Relaxed structures from a DFT study of H on C's site in SiC (P63mc)

They can include metastable forms and reference structures, such as a clean host or a free molecule. Learned potentials proposed many of the starting structures, and made any amorphous part.

A periodic cell (C91HSi92, charge +3), relaxed in r2SCAN:
184
Lattice="1.5389 7.9964 10.0772 10.7724 7.9964 0 -9.2335 10.6619 0" pbc="T T T"
C 1.542 2.646 1.874
C -0.001 5.327 1.882
C 3.078 5.326 1.881
C -4.615 7.995 1.883
C -1.538 7.995 1.883
C 1.539 7.995 1.884
C 4.614 7.999 1.881
C 7.698 8.009 1.872
C 9.232 10.641 1.875
C -6.161 10.672 1.873
C -3.075 10.667 1.879
C 0 10.663 1.884
C 3.076 10.664 1.884
C 6.154 10.661 1.883
C -4.617 13.325 1.883
C -1.535 13.327 1.88
C 1.537 13.334 1.884
C 4.611 13.328 1.88
C 7.693 13.321 1.881
C -3.079 15.992 1.882
C 0.016 16.001 1.872
C 3.059 16.002 1.873
H 1.56 18.848 2.106
Si -1.541 4.461 2.521
Si 1.539 4.461 2.52
Si -3.07 7.104 2.517
Si 0 7.112 2.514
Si 3.071 7.107 2.515
Si 6.12 7.096 2.523
Si -4.581 9.761 2.526
Si -1.534 9.771 2.516
Si 1.539 9.773 2.514
Si 4.61 9.777 2.516
Si 7.679 9.785 2.531
Si -6.142 12.448 2.531
Si -3.077 12.439 2.52
Si 0.002 12.435 2.517
Si 3.074 12.437 2.517
Si 6.154 12.438 2.519
Si -4.621 15.101 2.517
Si -1.566 15.082 2.526
Si 1.538 15.089 2.534
Si 4.643 15.085 2.526
Si 10.773 9.923 2.578
Si -0.223 17.649 2.611
Si 3.291 17.655 2.608
C 1.538 4.438 4.408
C -0.001 7.106 4.411
C 3.077 7.106 4.411
C -4.617 9.774 4.411
C -1.54 9.773 4.408
C 1.538 9.773 4.412
C 4.614 9.774 4.409
C 7.69 9.775 4.414
C -6.153 12.44 4.414
C -3.077 12.439 4.411
C -0.001 12.44 4.409
C 3.077 12.441 4.409
C 6.153 12.44 4.41
C 9.231 12.435 4.408
C -4.614 15.104 4.409
C -1.539 15.104 4.411
C 1.538 15.102 4.415
C 4.615 15.105 4.411
C 7.692 15.103 4.408
C -3.078 17.769 4.409
C -0.005 17.768 4.416
C 3.08 17.769 4.415
C 1.538 20.433 4.414
Si -0.004 5.33 5.028
Si -1.543 7.996 5.025
Si 1.537 7.998 5.02
Si 4.614 7.999 5.027
Si -3.072 10.664 5.037
Si -0.002 10.664 5.025
Si 3.076 10.665 5.025
Si 6.145 10.668 5.038
Si 9.214 10.669 5.048
Si -4.608 13.331 5.04
Si -1.539 13.321 5.039
Si 1.538 13.316 5.039
Si 4.615 13.323 5.038
Si 7.688 13.329 5.035
Si -6.151 15.991 5.027
Si -3.08 15.99 5.04
Si 6.159 15.991 5.041
Si 1.539 18.66 5.043
Si 3.095 21.33 5.048
Si 0.001 15.965 5.056
Si 3.075 15.966 5.055
Si -1.563 18.675 5.054
Si 4.64 18.674 5.055
C 1.538 7.996 6.938
C -3.079 10.663 6.924
C -0.003 10.67 6.918
C 3.079 10.67 6.918
C 6.154 10.663 6.924
C -4.616 13.327 6.925
C -1.539 13.329 6.924
C 1.538 13.329 6.923
C 4.616 13.329 6.924
C 7.692 13.326 6.922
C 10.766 13.32 6.918
C -6.151 15.986 6.918
C -3.077 15.993 6.923
C 0 15.994 6.927
C 3.078 15.994 6.927
C 6.154 15.994 6.924
C 9.225 15.991 6.918
C -4.61 18.656 6.918
C -1.538 18.658 6.928
C 1.539 18.655 6.913
C 4.616 18.658 6.927
C 0 21.321 6.925
C 3.076 21.321 6.926
Si -0.028 8.901 7.501
Si 3.103 8.902 7.502
Si 1.537 11.557 7.546
Si 9.225 14.213 7.543
Si -7.696 16.851 7.502
Si -4.612 16.878 7.545
Si -1.545 11.555 7.552
Si 4.62 11.557 7.552
Si 7.691 11.552 7.554
Si -3.077 14.214 7.554
Si -0.001 14.213 7.557
Si 3.078 14.213 7.557
Si 6.153 14.217 7.553
Si -1.54 16.879 7.558
Si 1.539 16.879 7.56
Si 4.618 16.88 7.559
Si 7.687 16.885 7.551
Si 0 19.546 7.556
Si 3.079 19.545 7.558
Si 6.158 19.548 7.557
Si -3.075 19.552 7.554
Si 1.537 22.206 7.553
Si 4.62 22.205 7.554
C 3.094 8.894 9.443
C -1.539 11.548 9.449
C 4.615 11.548 9.449
C 1.538 11.551 9.444
C -3.078 14.215 9.448
C -0.001 14.216 9.449
C 3.078 14.217 9.449
C 6.154 14.216 9.448
C 9.229 14.214 9.443
C -4.614 16.879 9.444
C -1.538 16.882 9.449
C 1.54 16.883 9.449
C 4.617 16.883 9.449
C 7.695 16.881 9.449
C 10.754 16.89 9.442
C -3.08 19.546 9.45
C 0.002 19.547 9.446
C 3.076 19.548 9.448
C 6.154 19.547 9.449
C -1.54 22.211 9.448
C 1.539 22.216 9.449
C 4.615 22.215 9.449
C 3.076 24.859 9.444
Si 1.537 7.998 9.631
Si 0.002 10.681 10.059
Si 3.074 10.682 10.059
Si -1.539 13.329 10.069
Si 1.538 13.336 10.068
Si 4.615 13.33 10.068
Si 7.684 13.322 10.066
Si -3.068 15.987 10.068
Si 0.002 15.994 10.072
Si 3.078 15.995 10.072
Si 6.15 15.992 10.068
Si 9.215 15.979 10.053
Si -4.601 18.644 10.055
Si -1.535 18.658 10.068
Si 1.54 18.658 10.074
Si 4.616 18.658 10.073
Si 7.691 18.66 10.071
Si -3.078 21.324 10.071
Si -0.003 21.321 10.068
Si 3.077 21.322 10.072
Si 6.158 21.322 10.068
Si 1.517 23.984 10.054
Si 4.636 23.983 10.055

A periodic cell (C47HSi48, charge +1), relaxed in r2SCAN:
96
Lattice="0 0 10.0772 9.2335 5.3309 0 0 10.6619 0" pbc="T T T"
Si 6.161 5.33 0.01
Si 7.682 13.34 0.017
C 1.586 2.72 1.854
C 4.616 2.671 1.884
C 6.129 5.32 1.898
C 3.061 5.362 1.88
C 1.497 8.04 1.875
C 4.615 7.994 1.883
C 7.703 7.967 1.865
C 6.142 10.626 1.878
C 3.104 10.684 1.86
C 9.23 10.667 1.88
C 7.633 13.25 1.899
H 8.78 15.44 2.288
Si 0.078 1.838 2.442
Si 3.09 1.798 2.504
Si 4.581 4.45 2.524
Si 1.535 4.476 2.512
Si 3.07 7.13 2.521
Si 6.154 7.09 2.523
Si 1.611 9.802 2.494
Si 4.622 9.757 2.514
Si 7.701 9.766 2.518
Si 6.119 12.386 2.528
Si 9.201 12.439 2.527
Si 7.496 14.944 2.642
C 3.071 1.783 4.394
C 1.523 4.445 4.401
C 4.591 4.445 4.417
C 3.057 7.117 4.409
C 6.139 7.099 4.414
C 9.226 7.078 4.351
C 1.506 9.793 4.371
C 4.6 9.769 4.402
C 7.685 9.766 4.406
C 6.136 12.423 4.422
C 9.211 12.441 4.417
C 7.624 4.408 4.493
Si 1.534 2.665 5.009
Si 4.605 2.666 5.038
Si 3.057 5.337 5.038
Si 9.194 5.32 5.018
Si 1.514 8.001 5.026
Si 4.602 7.998 5.037
Si 7.683 7.986 5.013
Si 3.071 10.676 5.017
Si 6.142 10.651 5.038
Si 9.221 10.66 5.035
Si 6.115 5.332 5.075
Si 7.669 13.301 5.081
C 1.532 2.678 6.897
C 4.614 2.674 6.922
C 3.071 5.347 6.922
C 9.229 5.344 6.911
C 1.528 8.018 6.923
C 4.61 8.001 6.921
C 7.697 7.994 6.911
C 3.076 10.667 6.902
C 6.155 10.662 6.922
C 9.227 10.67 6.92
C 6.142 5.341 6.953
C 7.69 13.327 6.961
Si 1.549 0.907 7.513
Si 3.078 3.569 7.54
Si 1.532 6.232 7.549
Si 3.077 8.896 7.547
Si 6.153 8.887 7.546
Si 9.232 8.894 7.541
Si 4.62 11.558 7.544
Si 6.149 3.56 7.571
Si 4.609 6.231 7.568
Si 7.694 6.225 7.553
Si 7.693 11.55 7.567
Si 9.228 14.239 7.562
C 1.596 0.937 9.404
C 0.008 3.568 9.439
C 3.093 3.585 9.434
C 1.537 6.243 9.445
C 3.082 8.9 9.445
C 6.162 8.892 9.441
C 4.634 11.566 9.44
C 6.158 3.565 9.461
C 4.627 6.233 9.46
C 7.713 6.231 9.477
C 0.002 8.937 9.502
C 7.701 11.565 9.457
Si 0.082 0.093 10.015
Si 1.565 2.708 10.045
Si 3.106 10.679 10.047
Si 4.619 2.679 10.07
Si 0.001 5.346 10.069
Si 3.079 5.356 10.068
Si 1.54 8.017 10.067
Si 4.622 8.006 10.07
Si 7.699 8.015 10.061
Si 6.162 10.666 10.067

A periodic cell (C47HSi48, atomic moments summing to 0.4 μB), relaxed in r2SCAN:
96
Lattice="0 0 10.0772 9.2335 5.3309 0 0 10.6619 0" pbc="T T T"
Si 7.731 7.968 0.009
Si 0.123 10.509 0.051
C 1.545 7.961 1.838
C 3.092 10.678 1.847
C 1.56 2.708 1.883
C 0.005 5.327 1.873
C 3.092 5.344 1.869
C 6.147 5.335 1.877
C 4.627 7.994 1.873
C 7.699 8.013 1.897
C 6.147 10.651 1.87
C 4.622 13.327 1.871
C 7.68 13.275 1.858
Si 1.489 9.783 2.302
H 0.085 0.565 2.41
Si 3.078 1.787 2.502
Si 4.618 4.441 2.51
Si 1.56 4.474 2.507
Si 0 7.099 2.488
Si 3.09 7.113 2.496
Si 6.167 7.108 2.522
Si 4.612 9.767 2.499
Si 7.687 9.792 2.515
Si 6.144 12.422 2.502
Si 7.644 15.038 2.493
Si 0.024 1.984 2.653
C 1.489 9.812 4.286
C 3.073 1.796 4.396
C 1.55 4.465 4.403
C 4.619 4.454 4.403
C 7.692 4.451 4.395
C 3.08 7.127 4.387
C 6.164 7.119 4.415
C 4.61 9.781 4.391
C 7.689 9.789 4.412
C 6.152 12.446 4.394
C 9.231 12.443 4.381
C 0 1.863 4.503
Si 4.62 2.675 5.023
Si 0.004 5.343 5.023
Si 6.161 5.34 5.033
Si 3.086 5.352 5.024
Si 9.226 5.365 5.004
Si 1.529 8.024 4.972
Si 4.618 8.007 5.024
Si 3.056 10.672 4.978
Si 6.149 10.672 5.024
Si 7.696 13.329 5.014
Si 1.559 2.703 5.066
Si 7.683 8.027 5.079
C 1.561 2.675 6.938
C 0.01 5.327 6.908
C 3.097 5.333 6.91
C 6.179 5.331 6.93
C 1.551 8.001 6.872
C 4.629 7.997 6.912
C 0.016 10.656 6.9
C 3.076 10.656 6.883
C 6.162 10.653 6.91
C 4.627 13.328 6.909
C 7.699 13.319 6.898
C 7.7 7.992 6.96
Si 1.554 6.218 7.522
Si 4.635 6.22 7.546
Si 0.012 8.87 7.513
Si 3.086 8.883 7.526
Si 1.55 11.547 7.54
Si 4.625 11.546 7.525
Si 7.704 11.542 7.536
Si 6.17 14.21 7.543
Si 0.015 3.554 7.56
Si 3.097 3.556 7.555
Si 7.733 6.201 7.582
Si 6.164 8.879 7.563
C 3.1 3.542 9.446
C 1.564 6.189 9.417
C 4.646 6.209 9.438
C 0.021 8.805 9.388
C 3.095 8.874 9.426
C 1.573 11.54 9.434
C 4.645 11.539 9.42
C 7.707 11.524 9.43
C 6.176 14.203 9.439
C 0.019 3.542 9.451
C 7.773 6.166 9.52
C 6.181 8.858 9.453
Si 1.56 7.953 10.033
Si 3.11 10.66 10.043
Si 7.706 13.296 10.048
Si 1.552 2.653 10.068
Si 0.016 5.318 10.058
Si 3.102 5.319 10.059
Si 6.185 5.316 10.074
Si 4.633 7.984 10.062
Si 6.171 10.641 10.059
Si 4.634 13.314 10.06

A periodic cell (C47HSi48, charge +2, atomic moments summing to 0.4 μB), relaxed in r2SCAN:
96
Lattice="0 0 10.0772 9.2335 5.3309 0 0 10.6619 0" pbc="T T T"
C 1.564 2.689 1.884
C 4.617 2.666 1.883
C 6.124 5.339 1.862
C 3.065 5.351 1.878
C 7.715 7.949 1.879
C 1.507 8.034 1.878
C 4.619 7.996 1.883
C 6.157 10.638 1.878
C 3.098 10.675 1.883
C 9.232 10.664 1.884
C 7.683 13.289 1.862
H 0.488 0.31 2.252
Si 3.092 1.789 2.532
Si 4.592 4.439 2.521
Si 1.541 4.473 2.526
Si 3.084 7.116 2.525
Si 6.15 7.101 2.524
Si 4.637 9.76 2.527
Si 7.703 9.773 2.525
Si 6.137 12.417 2.52
Si 9.223 12.434 2.523
Si 7.546 15.013 2.5
Si 0.054 1.929 2.602
Si 1.69 9.738 2.596
C 0.003 1.788 4.44
C 3.078 1.779 4.419
C 1.538 4.442 4.415
C 4.612 4.442 4.406
C 7.701 4.446 4.368
C 3.073 7.11 4.411
C 6.151 7.109 4.409
C 1.543 9.774 4.433
C 4.613 9.774 4.415
C 7.692 9.77 4.411
C 6.151 12.435 4.406
C 9.23 12.434 4.409
Si 4.62 2.668 5.041
Si 3.076 5.332 5.04
Si 6.144 5.336 5.024
Si 9.228 5.331 5.032
Si 1.534 7.977 5.044
Si 4.612 7.997 5.041
Si 7.676 8.004 5.048
Si 6.153 10.66 5.04
Si 9.231 10.656 5.041
Si 7.692 13.314 5.024
Si 1.557 2.675 5.06
Si 3.092 10.675 5.057
C 1.534 2.66 6.942
C 4.611 2.662 6.923
C 3.07 5.326 6.923
C 6.147 5.323 6.91
C 9.221 5.323 6.919
C 1.536 7.991 6.924
C 4.611 7.993 6.924
C 7.688 7.996 6.927
C 3.069 10.66 6.94
C 6.147 10.657 6.924
C 9.228 10.658 6.924
C 7.683 13.323 6.909
Si 1.531 0.884 7.549
Si 6.147 3.548 7.545
Si 4.606 6.217 7.546
Si 7.672 6.221 7.522
Si 7.687 11.541 7.546
Si 9.224 14.194 7.519
Si 3.078 3.553 7.559
Si 1.533 6.212 7.556
Si 3.076 8.878 7.556
Si 6.146 8.883 7.557
Si 9.227 8.886 7.557
Si 4.615 11.55 7.558
C 6.145 3.547 9.441
C 4.602 6.215 9.44
C 7.656 6.22 9.436
C 7.682 11.537 9.44
C 9.216 14.176 9.432
C 1.511 0.873 9.491
C 3.069 3.547 9.453
C 1.528 6.22 9.452
C 3.073 8.879 9.451
C 6.152 8.874 9.453
C 9.227 8.883 9.452
C 4.605 11.545 9.453
Si 9.172 15.952 9.867
Si 1.526 2.674 10.072
Si 4.606 2.659 10.069
Si 3.065 5.329 10.065
Si 6.121 5.318 10.053
Si 1.54 7.993 10.06
Si 4.613 7.987 10.069
Si 7.694 7.997 10.063
Si 3.077 10.647 10.07
Si 6.145 10.65 10.065
Si 9.223 10.662 10.07
Si 7.666 13.301 10.053

A periodic cell (C47HSi48, charge +3), relaxed in HSE06:
96
Lattice="0 0 10.0772 9.2335 5.3309 0 0 10.6619 0" pbc="T T T"
C 1.542 2.655 1.878
C 4.612 2.663 1.887
C 3.071 5.338 1.879
C 6.162 5.342 1.876
C 1.517 8.007 1.877
C 4.618 7.994 1.887
C 7.692 7.973 1.876
C 3.069 10.672 1.878
C 6.155 10.652 1.879
C 9.232 10.665 1.887
C 7.705 13.328 1.877
H 0.113 10.715 2.091
Si 3.084 1.781 2.536
Si 4.587 4.43 2.531
Si 1.537 4.467 2.529
Si 3.093 7.101 2.53
Si 6.145 7.113 2.536
Si 4.635 9.761 2.529
Si 7.696 9.791 2.53
Si 6.129 12.419 2.531
Si 9.232 12.428 2.536
Si 0.006 1.978 2.6
Si 7.46 4.307 2.621
Si 1.71 9.682 2.598
C -0.001 1.776 4.421
C 3.079 1.778 4.417
C 1.537 4.443 4.413
C 4.613 4.442 4.414
C 7.689 4.439 4.422
C 3.076 7.108 4.413
C 6.151 7.109 4.417
C 1.538 9.774 4.421
C 4.615 9.773 4.413
C 7.693 9.772 4.414
C 6.153 12.436 4.415
C 9.232 12.435 4.418
Si 0.001 0 5.035
Si 1.561 2.679 5.048
Si 4.619 2.667 5.048
Si 3.075 5.332 5.045
Si 1.538 7.973 5.047
Si 4.611 7.999 5.046
Si 7.672 8.008 5.048
Si 3.099 10.675 5.048
Si 6.154 10.659 5.046
Si 9.232 10.656 5.046
Si 6.128 5.347 5.052
Si 7.694 13.295 5.052
C -0.001 0 6.925
C 1.539 2.672 6.926
C 4.616 2.665 6.929
C 3.076 5.331 6.928
C 6.149 5.328 6.928
C 1.543 7.994 6.926
C 4.616 7.995 6.928
C 7.694 8.001 6.926
C 3.083 10.659 6.927
C 6.155 10.661 6.928
C 9.232 10.662 6.928
C 7.689 13.323 6.928
Si 1.564 0.903 7.511
Si 7.672 6.233 7.512
Si 0 8.858 7.512
Si 6.149 3.55 7.554
Si 0 3.561 7.554
Si 3.084 3.559 7.558
Si 1.539 6.212 7.557
Si 4.608 6.222 7.558
Si 3.084 8.881 7.554
Si 6.149 8.889 7.557
Si 7.693 11.541 7.558
Si 4.624 11.553 7.558
C 1.555 0.898 9.448
C 0 3.558 9.45
C 7.682 6.227 9.449
C 0 8.87 9.449
C 3.076 3.554 9.454
C 6.152 3.552 9.45
C 1.539 6.224 9.453
C 4.62 6.218 9.454
C 3.082 8.883 9.45
C 6.159 8.883 9.453
C 4.615 11.549 9.454
C 7.695 11.554 9.454
Si 0.002 0.001 9.658
Si 1.534 2.687 10.06
Si 4.609 2.662 10.071
Si 0 5.338 10.071
Si 3.076 5.333 10.065
Si 6.141 5.316 10.057
Si 1.557 7.991 10.06
Si 4.622 7.993 10.071
Si 7.698 8.015 10.059
Si 3.092 10.648 10.061
Si 6.156 10.66 10.065
Si 7.674 13.322 10.057

A periodic cell (C47HSi48, charge +2, net moment 1 μB), relaxed in HSE06:
96
Lattice="0 0 10.0772 9.2335 5.3309 0 0 10.6619 0" pbc="T T T"
Si 1.536 2.677 0.004
Si 4.615 2.665 0
Si 0 5.335 0
Si 4.62 7.995 0
Si 3.086 10.653 0.003
H 8.74 15.702 1.484
C 1.577 2.688 1.893
C 4.627 2.672 1.891
C 0.008 5.338 1.892
C 6.132 5.344 1.87
C 3.074 5.353 1.887
C 1.518 8.043 1.89
C 4.626 8 1.892
C 7.724 7.957 1.89
C 6.17 10.648 1.887
C 3.114 10.685 1.893
C 7.692 13.301 1.87
Si 3.104 1.793 2.542
Si 4.595 4.444 2.527
Si 7.538 4.352 2.504
Si 1.549 4.477 2.536
Si 0.001 7.109 2.531
Si 3.092 7.12 2.532
Si 6.158 7.11 2.531
Si 4.651 9.766 2.535
Si 7.712 9.78 2.532
Si 6.145 12.42 2.526
Si 0.065 1.951 2.623
Si 1.722 9.742 2.623
C 3.091 1.785 4.429
C 1.549 4.449 4.424
C 4.625 4.449 4.413
C 7.722 4.459 4.362
C 0.01 7.111 4.416
C 3.084 7.114 4.418
C 6.163 7.116 4.416
C 4.626 9.779 4.424
C 7.702 9.777 4.418
C 6.164 12.444 4.413
C 0.017 1.797 4.455
C 1.564 9.778 4.454
Si 0.015 0.009 5.035
Si 4.632 2.675 5.049
Si 0.008 5.332 5.048
Si 3.087 5.336 5.048
Si 6.157 5.345 5.028
Si 4.622 8.003 5.048
Si 6.164 10.668 5.048
Si 7.706 13.322 5.028
Si 1.571 2.684 5.07
Si 1.549 7.981 5.056
Si 7.687 8.014 5.056
Si 3.109 10.681 5.07
C 4.621 2.668 6.932
C 0.003 5.333 6.931
C 3.08 5.331 6.932
C 6.159 5.33 6.913
C 9.231 5.33 6.924
C 1.547 7.994 6.934
C 4.62 7.999 6.931
C 7.696 8.005 6.934
C 6.157 10.664 6.932
C 7.695 13.33 6.913
C 1.544 2.667 6.952
C 3.081 10.665 6.951
Si 6.158 3.555 7.549
Si 7.682 6.229 7.525
Si 0.001 8.869 7.524
Si 1.542 0.89 7.556
Si 0.003 3.562 7.565
Si 3.088 3.558 7.569
Si 1.542 6.216 7.566
Si 4.615 6.222 7.553
Si 3.086 8.883 7.565
Si 6.154 8.889 7.565
Si 7.696 11.548 7.553
Si 4.625 11.557 7.568
C 6.154 3.554 9.446
C 4.609 6.221 9.448
C 7.665 6.227 9.435
C 7.691 11.542 9.448
C 9.225 14.185 9.434
C 1.515 0.875 9.501
C 0.002 3.554 9.461
C 3.077 3.552 9.463
C 1.537 6.225 9.462
C 3.079 8.887 9.461
C 6.159 8.88 9.461
C 4.614 11.551 9.462
Si 9.174 5.296 9.865
Si 3.072 5.334 10.074
Si 6.128 5.326 10.055
Si 1.547 7.999 10.071
Si 7.7 8.003 10.071
Si 6.155 10.655 10.074
Si 7.676 13.306 10.055

A periodic cell (C47HSi48, charge +1), relaxed in HSE06:
96
Lattice="0 0 10.0772 9.2335 5.3309 0 0 10.6619 0" pbc="T T T"
Si 1.538 2.672 0.024
Si 4.619 2.667 0.006
Si 0.004 5.335 0.006
Si 3.07 5.338 0.006
Si 1.541 8.013 0.009
Si 4.622 7.998 0.006
Si 7.71 7.991 0.008
Si 3.083 10.658 0.025
Si 6.157 10.651 0.006
H 8.522 15.578 1.288
C 1.593 2.695 1.906
C 4.641 2.68 1.894
C 0.017 5.34 1.895
C 6.117 5.345 1.871
C 3.066 5.372 1.894
C 7.767 7.913 1.899
C 4.633 8.007 1.895
C 1.502 8.102 1.9
C 6.182 10.63 1.894
C 3.129 10.695 1.906
C 7.686 13.286 1.872
Si 3.119 1.802 2.536
Si 7.538 4.352 2.479
Si 1.551 4.465 2.536
Si 4.59 4.457 2.527
Si 0.009 7.123 2.528
Si 6.174 7.11 2.527
Si 3.074 7.159 2.53
Si 7.737 9.744 2.53
Si 4.641 9.773 2.536
Si 6.152 12.408 2.527
Si 0.149 1.74 2.605
Si 1.581 9.921 2.605
C 3.095 1.788 4.431
C 1.554 4.451 4.429
C 4.625 4.452 4.415
C 7.727 4.461 4.351
C 0.018 7.115 4.416
C 3.09 7.122 4.419
C 6.171 7.121 4.415
C 4.63 9.783 4.429
C 7.712 9.778 4.42
C 6.166 12.442 4.415
C 0.029 1.796 4.471
C 1.569 9.789 4.471
Si 0.025 0.015 5.047
Si 4.631 2.675 5.048
Si 0.016 5.336 5.047
Si 3.088 5.344 5.047
Si 6.162 5.348 5.018
Si 1.558 8.001 5.048
Si 4.629 8.008 5.047
Si 7.709 8.011 5.048
Si 6.171 10.665 5.046
Si 7.712 13.325 5.018
Si 1.568 2.682 5.072
Si 3.105 10.68 5.072
C 4.623 2.67 6.935
C 0.009 5.335 6.934
C 3.081 5.334 6.934
C 6.159 5.33 6.905
C 9.227 5.327 6.936
C 1.552 7.996 6.931
C 4.625 8.002 6.934
C 7.701 8.008 6.931
C 6.16 10.664 6.934
C 7.695 13.331 6.905
C 1.549 2.666 6.96
C 3.084 10.67 6.961
Si 6.16 3.557 7.547
Si 7.679 6.233 7.522
Si 0.004 8.864 7.522
Si 1.538 0.888 7.57
Si 0.007 3.561 7.571
Si 3.089 3.56 7.575
Si 1.545 6.224 7.569
Si 4.617 6.225 7.552
Si 3.087 8.888 7.571
Si 6.163 8.888 7.569
Si 7.699 11.548 7.552
Si 4.627 11.557 7.574
C 6.158 3.555 9.445
C 4.606 6.224 9.447
C 7.654 6.232 9.415
C 7.692 11.539 9.447
C 9.223 14.174 9.415
C 1.501 0.866 9.516
C 0.007 3.554 9.467
C 3.079 3.553 9.469
C 1.538 6.233 9.468
C 3.081 8.891 9.467
C 6.167 8.877 9.467
C 4.616 11.552 9.469
Si 9.145 5.28 9.874
Si 6.126 5.33 10.055
Si 7.679 13.302 10.056

A periodic cell (C47HSi48, net moment 1 μB), relaxed in HSE06:
96
Lattice="0 0 10.0772 9.2335 5.3309 0 0 10.6619 0" pbc="T T T"
Si 1.548 2.669 0.012
Si 4.625 2.671 0.006
Si 0.006 5.335 0.006
Si 3.076 5.344 0.007
Si 1.533 8.024 0.004
Si 4.623 8 0.006
Si 7.715 7.979 0.004
Si 3.084 10.669 0.012
Si 6.164 10.654 0.007
H 8.592 15.618 1.34
C 1.587 2.69 1.897
C 4.638 2.678 1.893
C 0.012 5.338 1.894
C 6.115 5.333 1.886
C 3.058 5.372 1.894
C 7.768 7.895 1.895
C 4.628 8.004 1.894
C 1.487 8.112 1.896
C 6.178 10.623 1.894
C 3.12 10.693 1.898
C 7.675 13.288 1.886
Si 3.115 1.799 2.527
Si 1.544 4.457 2.529
Si 4.594 4.459 2.525
Si 6.172 7.094 2.525
Si 3.061 7.165 2.525
Si 7.736 9.73 2.525
Si 4.63 9.771 2.529
Si 6.156 12.41 2.525
Si 9.228 12.46 2.525
Si 7.598 15.046 2.528
Si 0.155 1.675 2.577
Si 1.526 9.958 2.58
C 3.091 1.785 4.424
C 1.546 4.449 4.422
C 4.615 4.448 4.417
C 7.69 4.44 4.42
C 0.007 7.116 4.418
C 3.083 7.12 4.416
C 6.165 7.111 4.418
C 4.625 9.777 4.422
C 7.707 9.772 4.416
C 6.159 12.435 4.417
C 0.022 1.784 4.457
C 1.556 9.79 4.458
Si 4.626 2.671 5.045
Si 0.009 5.336 5.043
Si 3.081 5.341 5.043
Si 6.152 5.334 5.038
Si 1.55 8.006 5.04
Si 4.626 8.002 5.043
Si 7.708 8.001 5.04
Si 6.165 10.659 5.042
Si 7.695 13.323 5.039
Si 0.005 0.004 5.051
Si 1.557 2.676 5.057
Si 3.095 10.673 5.057
C 1.55 2.672 6.942
C 4.624 2.67 6.934
C 0.007 5.335 6.933
C 3.08 5.337 6.933
C 6.152 5.333 6.921
C 9.232 5.33 6.934
C 1.549 7.999 6.924
C 4.623 8.001 6.933
C 7.702 8.005 6.924
C 3.088 10.668 6.942
C 6.162 10.661 6.932
C 7.694 13.323 6.921
Si 7.686 6.228 7.534
Si 0.003 8.873 7.534
Si 1.546 0.893 7.558
Si 0.008 3.557 7.565
Si 3.087 3.561 7.569
Si 6.163 3.558 7.557
Si 1.544 6.228 7.566
Si 4.619 6.224 7.561
Si 3.085 8.89 7.565
Si 6.165 8.885 7.566
Si 7.7 11.549 7.561
Si 4.627 11.555 7.569
C 7.67 6.231 9.411
C 9.231 14.19 9.411
C 1.54 0.89 9.459
C 0.011 3.556 9.462
C 3.086 3.562 9.464
C 6.162 3.558 9.452
C 1.542 6.236 9.465
C 4.615 6.225 9.455
C 3.085 8.894 9.462
C 6.171 8.879 9.464
C 7.698 11.546 9.455
C 4.627 11.554 9.464
Si 9.197 5.312 9.953
Si 6.15 5.333 10.072
Si 7.693 13.321 10.072

A periodic cell (C47HSi48, charge -1), relaxed in HSE06:
96
Lattice="0 0 10.0772 9.2335 5.3309 0 0 10.6619 0" pbc="T T T"
Si 1.56 2.678 0.005
Si 4.628 2.682 0.011
Si 0.009 5.342 0.009
Si 6.172 5.343 0.013
Si 3.081 5.358 0.013
Si 1.526 8.043 0.01
Si 4.624 8.011 0.009
Si 7.715 7.982 0
Si 3.08 10.685 0.013
Si 6.166 10.665 0.012
Si 7.706 13.346 0.014
H 8.633 4.985 1.379
C 1.59 2.701 1.89
C 4.635 2.68 1.896
C 0.009 5.337 1.896
C 6.138 5.327 1.904
C 3.062 5.38 1.898
C 7.763 7.892 1.887
C 4.623 8.007 1.897
C 1.474 8.117 1.897
C 6.166 10.623 1.898
C 3.089 10.69 1.902
C 7.667 13.284 1.901
Si 0.163 1.615 2.506
Si 3.107 1.8 2.52
Si 1.544 4.457 2.524
Si 4.609 4.465 2.527
Si 6.173 7.086 2.525
Si 3.052 7.175 2.524
Si 7.732 9.723 2.522
Si 4.609 9.776 2.525
Si 6.157 12.414 2.527
Si 9.219 12.463 2.527
Si 1.423 9.985 2.576
Si 7.683 15.055 2.579
C 0.02 1.775 4.424
C 3.088 1.789 4.42
C 1.541 4.455 4.418
C 4.607 4.451 4.421
C -0.001 7.12 4.424
C 3.076 7.126 4.418
C 6.161 7.109 4.421
C 4.622 9.778 4.42
C 7.704 9.772 4.415
C 6.154 12.434 4.422
C 7.662 4.426 4.479
C 1.55 9.792 4.461
Si 1.544 2.674 5.038
Si 4.622 2.674 5.045
Si 0.005 5.341 5.041
Si 3.075 5.346 5.041
Si 9.226 5.332 5.05
Si 1.542 8.017 5.043
Si 4.623 8.004 5.042
Si 7.714 7.994 5.027
Si 3.087 10.673 5.048
Si 6.162 10.661 5.041
Si 6.144 5.329 5.055
Si 7.684 13.324 5.061
C 0.002 0.012 6.934
C 1.55 2.685 6.923
C 4.624 2.677 6.937
C 0.006 5.342 6.934
C 3.081 5.348 6.934
C 6.146 5.341 6.933
C 1.547 8.008 6.93
C 4.623 8.007 6.934
C 7.704 8.011 6.915
C 3.095 10.674 6.931
C 6.164 10.668 6.934
C 7.696 13.326 6.941
Si 1.555 0.907 7.544
Si 7.69 6.235 7.539
Si 0.01 3.562 7.559
Si 3.086 3.57 7.566
Si 6.165 3.566 7.568
Si 1.543 6.238 7.57
Si 4.621 6.233 7.573
Si 0.004 8.893 7.554
Si 3.084 8.901 7.565
Si 6.169 8.891 7.564
Si 4.627 11.561 7.571
Si 7.702 11.556 7.574
C 1.574 0.922 9.413
C 7.677 6.246 9.402
C 0.004 8.899 9.427
C 0.015 3.564 9.457
C 3.093 3.581 9.46
C 6.167 3.568 9.462
C 1.543 6.248 9.468
C 4.624 6.236 9.466
C 3.086 8.905 9.463
C 6.172 8.892 9.462
C 4.632 11.565 9.467
C 7.704 11.56 9.466
Si 0.006 0.054 10.021
